Relaxed crystal structures

Nd5AsSe5 (C2/m), relaxed in r2SCAN:
{"group": "C2/m", "cell": {"a": 13.399, "b": 5.954, "c": 8.427, "beta": 108.29}, "sites": [["Nd", "2a", 0, 0, 0], ["Nd", "4i", 0.3374, 0, 0.6675], ["Nd", "4i", 0.341, 0, 0.1725], ["As", "2b", 0, 0.5, 0], ["Se", "2d", 0, 0.5, 0.5], ["Se", "4i", 0.1684, 0, 0.3333], ["Se", "4i", 0.1701, 0, 0.8372]]}

Sc5SiTe5 (C2/m), relaxed in PBEsol:
{"group": "C2/m", "cell": {"a": 12.767, "b": 5.72, "c": 8.038, "beta": 108.73}, "sites": [["Sc", "2a", 0, 0, 0], ["Sc", "4i", 0.3426, 0, 0.1564], ["Sc", "4i", 0.3448, 0, 0.6851], ["Si", "2b", 0, 0.5, 0], ["Te", "2d", 0, 0.5, 0.5], ["Te", "4i", 0.1624, 0, 0.8222], ["Te", "4i", 0.1709, 0, 0.337]]}

Th5SiSe5 (C2/m), relaxed in r2SCAN:
{"group": "C2/m", "cell": {"a": 13.296, "b": 5.929, "c": 8.402, "beta": 108.41}, "sites": [["Th", "2a", 0, 0, 0], ["Th", "4i", 0.3387, 0, 0.1595], ["Th", "4i", 0.3409, 0, 0.6794], ["Si", "2b", 0, 0.5, 0], ["Se", "2d", 0, 0.5, 0.5], ["Se", "4i", 0.1604, 0, 0.8204], ["Se", "4i", 0.1675, 0, 0.3388]]}

Dy5AsS5 (C2/m), relaxed in r2SCAN:
{"group": "C2/m", "cell": {"a": 12.447, "b": 5.549, "c": 7.878, "beta": 108.37}, "sites": [["Dy", "2a", 0, 0, 0], ["Dy", "4i", 0.3343, 0, 0.6613], ["Dy", "4i", 0.3386, 0, 0.1765], ["As", "2b", 0, 0.5, 0], ["S", "2d", 0, 0.5, 0.5], ["S", "4i", 0.1688, 0, 0.3323], ["S", "4i", 0.1718, 0, 0.8406]]}

Nd5SiTe5 (C2/m), relaxed in r2SCAN:
{"group": "C2/m", "cell": {"a": 14.162, "b": 6.301, "c": 8.893, "beta": 108.65}, "sites": [["Nd", "2a", 0, 0, 0], ["Nd", "4i", 0.3444, 0, 0.1618], ["Nd", "4i", 0.3431, 0, 0.6808], ["Si", "2b", 0, 0.5, 0], ["Te", "2d", 0, 0.5, 0.5], ["Te", "4i", 0.1658, 0, 0.8291], ["Te", "4i", 0.1716, 0, 0.3346]]}
